Relaxed structures: Fm-3m Pt(111) on Fm-3m Co(111)

7 cells of Pt(111) on 9 of Co(111), with [3-1-2] along [10-1]; the film is strained by +0.9% and +0.9% in the plane and −1.0% along its normal. The learned potential PET-MAD placed the film on the substrate, for up to three pairs of terminations. DFT then relaxed up to 6 Å on each side of the interface, with the rest of the substrate held and the rest of the film rigid, and the same atoms of each slab alone.

The interface (Co54Pt42), relaxed in r2SCAN+rVV10:
96
Lattice="7.4294 0 0 -3.7147 6.4341 0 0 0 38.4" pbc="T T F"
Co 1.238 0.715 7.411
Co 3.715 0.715 7.411
Co 6.191 0.715 7.411
Co 0 2.86 7.411
Co 2.477 2.86 7.411
Co 4.953 2.86 7.411
Co -1.238 5.004 7.411
Co 1.238 5.004 7.411
Co 3.715 5.004 7.411
Co 0 1.43 9.433
Co 2.477 1.43 9.433
Co 4.953 1.43 9.433
Co -1.238 3.575 9.433
Co 1.238 3.575 9.433
Co 3.715 3.575 9.433
Co -2.477 5.719 9.433
Co 0 5.719 9.433
Co 2.476 5.719 9.433
Co 0 0 11.455
Co 2.477 0 11.455
Co 4.953 0 11.455
Co -1.238 2.145 11.455
Co 1.238 2.145 11.455
Co 3.715 2.145 11.455
Co -2.477 4.289 11.455
Co 0 4.289 11.455
Co 2.476 4.289 11.455
Co 1.236 0.713 13.485
Co 3.714 0.725 13.479
Co 6.186 0.712 13.476
Co -0.003 2.853 13.469
Co 2.482 2.859 13.466
Co 4.963 2.857 13.476
Co -1.235 5.006 13.487
Co 1.236 5.013 13.466
Co 3.718 5.003 13.481
Co 1.233 3.581 15.441
Co -0.03 1.41 15.51
Co 2.453 1.439 15.506
Co 4.954 1.435 15.544
Co -1.221 3.585 15.519
Co 3.747 3.555 15.492
Co -2.473 5.715 15.534
Co 2.481 5.71 15.5
Co 0.001 5.767 15.505
Co 1.128 2.203 17.423
Co 2.497 4.203 17.388
Co 0.07 4.383 17.427
Co 3.659 2.082 17.536
Co 2.448 0.033 17.573
Co 5.053 0 17.555
Co -1.274 2.214 17.583
Co -2.459 4.276 17.558
Co 3.721 6.395 17.557
Pt 3.883 0.056 19.736
Pt 6.575 0.999 19.73
Pt 1.893 1.92 19.711
Pt 4.468 2.894 19.723
Pt -0.346 3.69 19.717
Pt 2.291 4.745 19.73
Pt -2.46 5.628 19.724
Pt 2.331 0.403 22.037
Pt 4.978 1.326 22.009
Pt 0.228 2.228 22.007
Pt 2.867 3.181 22.004
Pt -1.91 4.084 22.026
Pt 0.722 4.989 22.015
Pt 3.39 5.923 22.031
Pt 0.74 0.714 24.28
Pt 3.396 1.642 24.268
Pt -1.376 2.548 24.265
Pt 1.273 3.471 24.264
Pt 3.929 4.39 24.275
Pt -0.849 5.311 24.281
Pt 1.797 6.229 24.269
Pt 3.929 0.103 26.503
Pt 6.583 1.022 26.503
Pt 1.807 1.941 26.503
Pt 4.46 2.86 26.503
Pt -0.316 3.779 26.503
Pt 2.337 4.699 26.503
Pt -2.439 5.618 26.503
Pt 2.337 0.41 28.726
Pt 4.991 1.329 28.726
Pt 0.215 2.248 28.726
Pt 2.868 3.167 28.726
Pt -1.908 4.086 28.726
Pt 0.745 5.005 28.726
Pt 3.399 5.925 28.726
Pt 0.742 0.717 30.989
Pt 3.396 1.636 30.989
Pt -1.38 2.555 30.989
Pt 1.273 3.474 30.989
Pt 3.926 4.394 30.989
Pt -0.85 5.313 30.989
Pt 1.804 6.232 30.989

The strained slab of Fm-3m Pt(111) alone (Pt42), relaxed in r2SCAN+rVV10:
42
Lattice="7.4294 0 0 -3.7147 6.4341 0 0 0 25.6" pbc="T T F"
Pt 3.927 0.107 7.203
Pt 6.581 1.026 7.203
Pt 1.805 1.945 7.203
Pt 4.458 2.864 7.203
Pt -0.318 3.784 7.203
Pt 2.335 4.703 7.203
Pt -2.441 5.622 7.203
Pt 2.336 0.41 9.466
Pt 4.99 1.329 9.466
Pt 0.214 2.248 9.466
Pt 2.867 3.168 9.466
Pt -1.909 4.087 9.466
Pt 0.744 5.006 9.466
Pt 3.398 5.925 9.466
Pt 0.744 0.716 11.69
Pt 3.398 1.635 11.69
Pt -1.378 2.554 11.69
Pt 1.275 3.473 11.69
Pt 3.928 4.392 11.69
Pt -0.848 5.312 11.69
Pt 1.806 6.231 11.69
Pt 3.93 0.103 13.911
Pt 6.584 1.022 13.911
Pt 1.808 1.941 13.911
Pt 4.461 2.861 13.911
Pt -0.315 3.78 13.911
Pt 2.338 4.699 13.911
Pt -2.438 5.618 13.911
Pt 2.338 0.41 16.134
Pt 4.992 1.329 16.134
Pt 0.216 2.248 16.134
Pt 2.869 3.168 16.134
Pt -1.907 4.087 16.134
Pt 0.746 5.006 16.134
Pt 3.4 5.925 16.134
Pt 0.743 0.718 18.397
Pt 3.397 1.637 18.397
Pt -1.379 2.556 18.397
Pt 1.274 3.475 18.397
Pt 3.927 4.394 18.397
Pt -0.849 5.313 18.397
Pt 1.804 6.232 18.397
